Relaxed surfaces of Sr4MnTi3O12 (Im-3m)

Miller indices refer to the conventional cell with roughly a = 7.8 Å. A slab's termination, or an adsorbate's site, needn't be the most stable one. Unless it was free, the lattice is the bulk crystal's, which may come from another functional.

A (211) slab (4 Mn, 48 O, 16 Sr and 12 Ti atoms), relaxed in r2SCAN+U with the first 24 atoms held:
80
Lattice="6.7227 0 0 0 10.9781 0 0 0 28.0883" pbc="T T F"
O 3.361 1.372 12.466
O 3.344 4.137 12.477
O 3.344 6.841 12.477
O 3.361 9.606 12.466
Ti 2.241 0 13.258
Sr 5.602 0 13.258
O 5.602 2.745 13.258
Mn 2.241 5.489 13.258
Sr 5.602 5.489 13.258
O 5.602 8.234 13.258
O 1.137 4.137 14.038
O 1.137 6.841 14.038
O 1.12 1.372 14.05
O 1.12 9.606 14.05
Ti 0 2.745 14.842
Sr 3.361 2.745 14.842
O 3.344 5.489 14.819
Ti 0 8.234 14.842
Sr 3.361 8.234 14.842
O 3.378 0 14.866
O 5.585 1.352 15.647
O 5.602 4.117 15.635
O 5.602 6.861 15.635
O 5.585 9.626 15.647
O 3.216 2.565 7.345
O 3.217 8.413 7.344
Sr 5.389 2.575 8.452
Sr 5.389 8.402 8.452
Ti 2.103 2.682 8.648
O 5.252 5.49 8.592
Ti 2.103 8.296 8.648
O 5.37 0 8.707
O 1.033 4.135 9.049
O 1.033 6.843 9.05
O 0.983 1.323 9.191
O 0.983 9.654 9.191
Ti 6.522 5.489 9.778
Mn 6.606 0 10.015
O 3.311 2.739 10.053
O 3.311 8.239 10.053
Sr 3.32 0 10.224
Sr 3.25 5.489 10.198
O 5.596 1.367 10.904
O 5.599 4.09 10.862
O 5.599 6.888 10.862
O 5.596 9.611 10.904
O 1.137 0 11.647
Sr 1.077 2.787 11.728
Ti 4.516 2.761 11.702
O 1.188 5.489 11.708
Sr 1.077 8.191 11.728
Ti 4.516 8.217 11.702
Sr 1.174 0 16.366
Mn 4.451 0 16.395
O 1.074 2.733 16.439
Sr 1.151 5.489 16.379
Ti 4.421 5.489 16.376
O 1.074 8.245 16.439
O 3.351 1.319 17.176
O 3.345 4.129 17.179
O 3.345 6.849 17.179
O 3.351 9.659 17.176
Sr 5.647 2.77 17.9
Sr 5.647 8.208 17.9
O 5.565 0 18.002
O 5.572 5.49 18.073
Ti 2.366 2.738 18.185
Ti 2.366 8.24 18.185
O 1.206 4.169 18.915
O 1.206 6.809 18.916
O 1.139 1.414 18.992
O 1.139 9.563 18.992
Ti 0.038 0 19.421
O 3.621 2.741 19.438
Mn 0.093 5.489 19.442
O 3.621 8.237 19.438
Sr 3.512 0 19.603
Sr 3.484 5.489 19.57
O 5.656 0 20.736
O 5.708 5.489 20.673

A (211) slab (4 Mn, 48 O, 16 Sr and 12 Ti atoms), relaxed in r2SCAN+U:
80
Lattice="6.7227 0 0 0 10.9781 0 0 0 28.0764" pbc="T T F"
O 5.68 5.918 7.802
Ti 2.007 2.795 7.913
Sr 5.645 8.395 7.871
O 5.311 10.805 7.917
O 1.311 4.397 8.221
O 1.05 1.422 8.363
O 0.913 9.62 8.618
O 3.326 2.764 9.052
O 3.516 8.143 9.242
Mn 6.543 10.941 9.203
Ti 6.579 5.434 9.25
Sr 3.194 10.794 9.26
Sr 3.431 5.547 9.394
O 5.598 1.426 10.134
O 5.575 4.202 10.079
O 5.832 6.984 10.153
O 5.585 9.71 10.223
O 1.281 5.593 10.687
Ti 4.455 8.251 10.822
O 1.116 0.101 10.884
Ti 4.53 2.666 10.873
Sr 1.126 8.32 10.86
Sr 1.072 2.739 11.027
O 3.322 1.419 11.603
O 3.308 4.155 11.607
O 3.295 9.602 11.634
O 3.443 6.828 11.672
Ti 2.188 0.019 12.405
O 5.552 2.776 12.447
Mn 2.256 5.509 12.395
Sr 5.567 0.004 12.49
Sr 5.593 5.52 12.485
O 5.566 8.336 12.545
O 1.071 4.204 13.108
O 1.132 6.913 13.165
O 1.115 1.421 13.256
O 1.11 9.668 13.267
Sr 3.354 2.783 14.041
O 3.293 5.497 14.004
Ti 0 8.248 13.979
Sr 3.366 8.27 14.035
O 3.427 0.009 14.072
Ti 6.719 2.758 14.099
O 5.61 4.178 14.811
O 5.606 6.909 14.821
O 5.59 1.423 14.912
O 5.649 9.692 14.969
O 1.155 2.847 15.532
Sr 1.129 0.03 15.592
Sr 1.154 5.492 15.588
O 1.168 8.264 15.631
Mn 4.464 0.02 15.682
Ti 4.533 5.508 15.672
O 3.279 1.34 16.405
O 3.425 4.114 16.444
O 3.399 6.908 16.474
O 3.412 9.645 16.469
Sr 5.648 8.228 17.05
Sr 5.594 2.83 17.217
O 5.605 5.59 17.194
Ti 2.19 8.155 17.204
Ti 2.265 2.762 17.255
O 5.44 0.102 17.39
O 0.888 1.493 17.923
O 1.134 4.22 17.855
O 1.123 6.914 17.944
O 1.146 9.689 17.998
Sr 3.289 0.057 18.683
O 3.204 2.654 18.835
Sr 3.526 5.304 18.818
Ti 0.142 10.922 18.827
Mn 0.177 5.451 18.875
O 3.395 8.256 19.024
O 5.807 4.131 19.46
O 5.668 6.91 19.714
O 5.411 9.886 19.857
Sr 1.075 2.905 20.206
O 1.408 5.315 20.161
Ti 4.713 8.285 20.165
O 1.042 0.429 20.274

A (211) slab (4 Mn, 48 O, 16 Sr and 12 Ti atoms), relaxed in r2SCAN+U with the first 30 atoms held:
80
Lattice="6.7227 0 0 0 10.9781 0 0 0 27.296" pbc="T T F"
O 1.104 0 11.649
Sr 1.12 2.745 11.673
Ti 4.482 2.745 11.673
O 1.137 5.489 11.697
Sr 1.12 8.234 11.673
Ti 4.482 8.234 11.673
O 3.361 1.372 12.466
O 3.344 4.137 12.477
O 3.344 6.841 12.477
O 3.361 9.606 12.466
Ti 2.241 0 13.258
Sr 5.602 0 13.258
O 5.602 2.745 13.258
Mn 2.241 5.489 13.258
Sr 5.602 5.489 13.258
O 5.602 8.234 13.258
O 1.137 4.137 14.038
O 1.137 6.841 14.038
O 1.12 1.372 14.05
O 1.12 9.606 14.05
Ti 0 2.745 14.842
Sr 3.361 2.745 14.842
O 3.344 5.489 14.819
Ti 0 8.234 14.842
Sr 3.361 8.234 14.842
O 3.378 0 14.866
O 5.585 1.352 15.647
O 5.602 4.117 15.635
O 5.602 6.861 15.635
O 5.585 9.626 15.647
O 3.295 3.273 7.239
O 3.295 7.705 7.239
O 3.237 1.786 7.35
O 3.237 9.192 7.35
Sr 5.41 2.562 8.429
Sr 5.41 8.416 8.429
Ti 2.107 2.69 8.62
O 5.269 5.489 8.586
Ti 2.107 8.288 8.62
O 5.421 0 8.682
O 1.018 4.107 9.059
O 1.018 6.871 9.059
O 0.987 1.353 9.225
O 0.987 9.625 9.225
Ti 6.501 5.489 9.799
Mn 6.606 0 10.019
O 3.274 2.746 10.027
O 3.274 8.232 10.027
Sr 3.318 0 10.129
Sr 3.245 5.489 10.163
O 5.564 4.08 10.836
O 5.564 6.898 10.836
O 5.561 1.368 10.873
O 5.561 9.61 10.873
Sr 1.24 0 16.301
Sr 1.17 5.489 16.34
Ti 4.447 5.489 16.379
Mn 4.507 0 16.456
O 1.084 2.679 16.477
O 1.084 8.299 16.477
O 3.306 4.134 17.151
O 3.306 6.844 17.151
O 3.393 1.327 17.331
O 3.393 9.651 17.331
Sr 5.688 2.758 17.898
Sr 5.688 8.22 17.898
O 5.42 5.489 18.14
Ti 2.436 2.77 18.209
Ti 2.436 8.208 18.209
O 5.654 0 18.489
O 1.208 4.057 18.937
O 1.208 6.921 18.937
O 1.328 1.393 19.252
O 1.328 9.585 19.252
Sr 3.309 5.489 19.424
Sr 3.464 0 19.49
O 3.719 2.902 19.49
Mn 0.086 5.489 19.458
O 3.719 8.076 19.49
Ti 0.292 0 19.627

A (411) slab (6 Mn, 72 O, 24 Sr and 18 Ti atoms, net moment 2 μB), relaxed in r2SCAN+U with the first 44 atoms held:
120
Lattice="10.9781 0 0 5.489 11.644 0 0 0 26.3849" pbc="T T F"
O 1.372 1.294 11.359
O 4.137 1.313 11.366
O 6.841 1.313 11.366
O 9.606 1.294 11.359
Mn 5.489 2.588 11.817
Ti 10.978 2.588 11.817
O 5.489 8.419 11.789
Sr 8.234 8.41 11.817
O 10.978 8.4 11.844
Sr 13.723 8.41 11.817
O 4.137 3.862 12.267
O 6.841 3.862 12.267
O 9.606 3.881 12.274
O 12.35 3.881 12.274
Ti 2.745 5.175 12.732
Ti 8.234 5.175 12.732
Sr 5.489 10.997 12.732
O 8.234 10.997 12.732
Sr 10.978 10.997 12.732
O 13.723 10.997 12.732
O 4.117 6.469 13.189
O 6.861 6.469 13.189
O 9.626 6.488 13.196
O 12.33 6.488 13.196
Sr 2.745 1.941 13.646
Sr 8.234 1.941 13.646
O 5.489 1.95 13.619
Ti 5.489 7.763 13.646
Mn 10.978 7.763 13.646
O 10.978 1.931 13.674
O 9.626 9.037 14.097
O 12.33 9.037 14.097
O 6.861 9.056 14.104
O 15.095 9.056 14.104
O 2.745 4.528 14.561
Sr 5.489 4.528 14.561
O 8.234 4.528 14.561
Sr 10.978 4.528 14.561
Ti 8.234 10.35 14.561
Ti 13.723 10.35 14.561
O 1.352 0.019 15.026
O 4.117 0 15.019
O 6.861 0 15.019
O 9.626 0.019 15.026
O 5.489 2.619 7.334
O 10.98 2.87 7.278
O 10.977 9.995 8.125
Ti 5.488 4.066 8.257
Sr 8.108 9.825 8.318
Sr 13.849 9.825 8.318
O 5.489 9.911 8.252
Mn 10.978 4.076 8.36
O 3.97 5.12 8.43
O 7.006 5.121 8.432
O 9.581 5.004 8.593
O 12.372 5.007 8.596
Sr 5.489 0.743 8.979
O 2.715 0.63 9.07
O 8.264 0.631 9.07
Sr 10.978 0.639 9.112
Ti 8.167 6.475 9.14
Ti 13.79 6.476 9.14
O 9.548 7.75 9.25
O 12.41 7.752 9.249
O 4.093 7.783 9.409
O 6.887 7.785 9.41
Ti 10.978 9.135 9.67
O 10.978 3.184 9.882
Mn 5.489 9.116 9.916
Sr 2.764 3.166 10.04
Sr 8.213 3.165 10.04
O 5.489 3.274 9.954
O 6.841 10.299 10.449
O 9.572 10.286 10.394
O 12.383 10.287 10.394
O 15.114 10.298 10.448
O 8.226 5.861 10.836
O 13.731 5.861 10.836
Ti 2.779 0.021 10.862
Ti 8.199 0.021 10.862
Sr 5.489 5.908 11.013
Sr 10.978 5.988 10.98
O 5.489 7.094 15.389
Mn 10.978 1.299 15.535
Sr 8.145 6.988 15.524
Sr 13.811 6.988 15.525
O 10.977 7.104 15.457
Ti 5.489 1.281 15.61
O 1.325 2.591 15.922
O 4.13 2.61 15.936
O 6.849 2.608 15.936
O 9.654 2.592 15.922
Sr 5.489 9.728 16.341
Sr 10.978 9.737 16.339
O 8.242 9.7 16.423
O 13.716 9.701 16.423
Ti 2.764 3.84 16.647
Ti 8.214 3.84 16.647
O 4.169 5.12 17
O 6.806 5.118 16.998
O 9.662 5.165 16.994
O 12.292 5.163 16.993
Ti 10.978 6.539 17.186
O 5.488 0.666 17.335
O 10.978 0.674 17.271
Sr 2.674 0.573 17.372
Sr 8.304 0.573 17.372
Mn 5.489 6.474 17.367
O 4.205 7.798 17.785
O 6.778 7.794 17.784
O 9.701 7.829 17.831
O 12.261 7.825 17.825
Sr 10.978 3.112 18.03
Sr 5.489 3.156 18.097
Ti 8.207 8.88 18.118
Ti 13.75 8.881 18.118
O 2.734 2.967 18.214
O 8.244 2.967 18.215
O 8.148 10.338 19.036
O 13.803 10.338 19.037

A (100) slab (6 Mn, 72 O, 24 Sr and 18 Ti atoms, net moment 0.1 μB), relaxed in r2SCAN+U with the first 40 atoms held:
120
Lattice="10.9781 0 0 0 10.9781 0 0 0 25.1325" pbc="T T F"
O 0 0 11.64
Sr 2.745 0 11.611
O 5.489 0 11.581
Sr 8.234 0 11.611
Sr 0 2.745 11.611
O 2.745 2.745 11.611
Sr 5.489 2.745 11.611
O 8.234 2.745 11.611
O 0 5.489 11.581
Sr 2.745 5.489 11.611
O 5.489 5.489 11.64
Sr 8.234 5.489 11.611
Sr 0 8.234 11.611
O 2.745 8.234 11.611
Sr 5.489 8.234 11.611
O 8.234 8.234 11.611
Mn 0 0 13.551
Ti 5.489 0 13.551
O 1.352 1.352 13.551
O 4.117 1.372 13.551
O 6.861 1.372 13.551
O 9.626 1.352 13.551
Ti 2.745 2.745 13.551
Ti 8.234 2.745 13.551
O 1.372 4.117 13.551
O 4.137 4.137 13.551
O 6.841 4.137 13.551
O 9.606 4.117 13.551
Ti 0 5.489 13.551
Mn 5.489 5.489 13.551
O 4.137 6.841 13.551
O 6.841 6.841 13.551
O 1.372 6.861 13.551
O 9.606 6.861 13.551
Ti 2.745 8.234 13.551
Ti 8.234 8.234 13.551
O 1.352 9.626 13.551
O 4.117 9.606 13.551
O 6.861 9.606 13.551
O 9.626 9.626 13.551
O 0 0 7.701
O 5.489 0 7.726
O 2.745 2.744 7.69
O 8.233 2.744 7.69
O 0 5.489 7.731
O 5.489 5.489 7.701
O 2.745 8.234 7.69
O 8.233 8.234 7.69
Sr 2.789 0 7.896
Sr 8.189 0 7.896
Sr 5.489 2.699 7.896
Sr 0 2.779 7.897
Sr 2.711 5.489 7.897
Sr 8.267 5.489 7.897
Sr 0 8.199 7.897
Sr 5.489 8.279 7.896
Ti 0 0 9.587
Mn 5.489 0 9.648
O 4.139 1.35 9.639
O 6.839 1.35 9.639
O 1.375 1.376 9.641
O 9.603 1.376 9.641
Ti 2.745 2.744 9.604
Ti 8.233 2.744 9.604
O 1.348 4.141 9.636
O 4.113 4.114 9.641
O 6.865 4.114 9.641
O 9.63 4.141 9.636
Mn 0 5.489 9.63
Ti 5.489 5.489 9.587
O 1.348 6.837 9.636
O 9.63 6.837 9.636
O 4.113 6.864 9.641
O 6.865 6.864 9.641
Ti 2.745 8.235 9.604
Ti 8.233 8.235 9.604
O 1.375 9.603 9.641
O 4.139 9.628 9.639
O 6.839 9.628 9.639
O 9.603 9.603 9.641
O 5.489 0 15.427
O 0 0 15.486
O 2.749 2.74 15.529
O 8.229 2.74 15.529
O 0 5.489 15.524
O 5.489 5.489 15.486
O 2.749 8.238 15.529
O 8.229 8.238 15.529
Sr 2.804 0 15.586
Sr 8.174 0 15.586
Sr 0 2.748 15.603
Sr 5.489 2.685 15.585
Sr 2.741 5.489 15.603
Sr 8.237 5.489 15.603
Sr 0 8.23 15.603
Sr 5.489 8.293 15.585
Ti 0 0 17.323
Mn 0 5.489 17.325
Ti 5.489 5.489 17.323
Ti 2.776 2.713 17.374
Ti 8.202 2.713 17.374
O 1.333 4.156 17.424
O 9.645 4.156 17.424
O 1.333 6.822 17.424
O 9.645 6.822 17.424
Ti 2.776 8.265 17.374
Ti 8.202 8.265 17.374
Mn 5.489 0 17.512
O 1.363 1.382 17.459
O 4.105 1.385 17.467
O 6.873 1.385 17.467
O 9.615 1.382 17.459
O 4.107 4.126 17.459
O 6.871 4.126 17.459
O 4.107 6.852 17.459
O 6.871 6.852 17.459
O 1.363 9.596 17.459
O 4.105 9.593 17.467
O 6.873 9.593 17.467
O 9.615 9.596 17.459

A (110) slab (2 Mn, 24 O, 8 Sr and 6 Ti atoms), relaxed in r2SCAN+U with the first 16 atoms held:
40
Lattice="6.7227 0 0 -2.2409 6.3382 0 0 0 26.3987" pbc="T T F"
O 3.361 0 11.817
Sr 1.12 1.585 11.817
Ti 4.482 1.585 11.817
O -1.12 3.169 11.817
Ti 0 4.754 11.817
Sr 3.361 4.754 11.817
O 5.602 0.792 13.189
O 3.344 2.389 13.21
O 1.137 3.949 13.21
O -1.12 5.546 13.189
Ti 0 0 14.561
Sr 3.361 0 14.561
O 1.137 1.608 14.561
Sr -1.12 3.169 14.561
Mn 2.241 3.169 14.561
O 3.344 4.73 14.561
O 3.521 2.264 7.981
O -1.031 5.482 8.037
O 0.984 1.65 9.031
O 3.254 4.86 9.031
Sr 3.341 0.008 9.051
Ti 2.403 3.054 9.063
Sr 5.588 3.186 9.051
Mn -2.123 6.255 9.124
O 5.438 0.909 10.301
O 0.924 4.1 10.263
O 3.206 2.487 10.59
O -1.326 5.692 10.618
O 5.473 0.883 15.816
O 1.014 4.036 15.785
O 3.228 2.471 15.995
O -1.242 5.632 16.046
Sr 1.193 1.543 17.259
Ti 0.225 4.594 17.345
Sr 3.425 4.699 17.259
Ti 4.698 1.432 17.374
O 3.233 0.093 17.482
O 5.472 3.259 17.482
O 5.848 0.618 18.381
O 1.366 3.788 18.377

A (110) slab (4 Mn, 48 O, 16 Sr and 12 Ti atoms), relaxed in r2SCAN+U:
80
Lattice="7.7627 0 0 0 10.9781 0 0 0 26.3781" pbc="T T F"
O 1.451 5.489 6.956
O 5.834 5.489 7.033
Ti 7.655 5.489 7.805
Mn 4.308 5.489 7.854
Sr 1.911 2.753 7.962
Sr 1.911 8.225 7.962
O 3.846 4.133 8.737
O 3.846 6.845 8.737
O 3.696 1.454 9.047
O 0.017 4.14 8.963
O 0.017 6.838 8.963
O 3.696 9.524 9.047
O 0.184 1.424 9.081
O 0.184 9.554 9.081
Sr 5.806 0 9.665
Sr 1.943 0 10.439
Ti 7.731 2.631 10.403
O 5.83 2.728 10.449
O 1.962 2.943 10.427
O 1.962 8.035 10.427
O 5.83 8.25 10.449
Ti 7.731 8.347 10.403
Ti 3.916 2.594 10.451
Ti 3.916 8.384 10.451
Sr 1.909 5.489 10.633
Sr 5.887 5.489 10.708
O 0.07 1.408 11.832
O 3.856 1.362 11.813
O 3.935 4.164 11.774
O 3.935 6.814 11.774
O 0.07 9.57 11.832
O 3.856 9.616 11.813
O 7.745 4.179 11.871
O 7.745 6.799 11.871
O 1.995 0 13.137
Mn 3.877 0 13.184
O 5.817 0 13.185
Ti 7.73 0 13.193
Sr 5.818 2.726 13.192
Sr 1.936 2.763 13.186
O 1.935 5.489 13.193
Ti 3.848 5.489 13.186
O 5.877 5.489 13.241
Mn 7.758 5.489 13.194
Sr 1.936 8.215 13.186
Sr 5.818 8.252 13.192
O 3.864 1.31 14.507
O 3.951 4.081 14.546
O 3.951 6.897 14.546
O 3.864 9.668 14.507
O 0.054 1.325 14.605
O 7.737 4.127 14.565
O 7.737 6.851 14.565
O 0.054 9.653 14.605
Sr 2.006 0 15.67
Sr 5.79 0 15.745
O 1.949 2.761 15.929
Ti 0.034 2.895 15.927
Sr 5.824 5.489 15.939
Ti 0.034 8.083 15.927
O 1.949 8.217 15.929
O 5.843 2.546 15.951
Ti 3.85 2.858 15.975
Ti 3.85 8.12 15.975
O 5.843 8.432 15.951
Sr 1.924 5.489 16.713
O 7.577 4.035 17.331
O 4.065 4.065 17.297
O 4.065 6.913 17.297
O 7.577 6.943 17.331
O 3.898 1.349 17.415
O 3.898 9.629 17.415
O 7.727 1.356 17.641
O 7.727 9.622 17.641
Sr 5.792 2.736 18.416
Sr 5.792 8.242 18.416
Mn 0.427 0 18.524
Ti 3.774 0 18.573
O 1.953 0 19.345
O 5.332 0 19.422
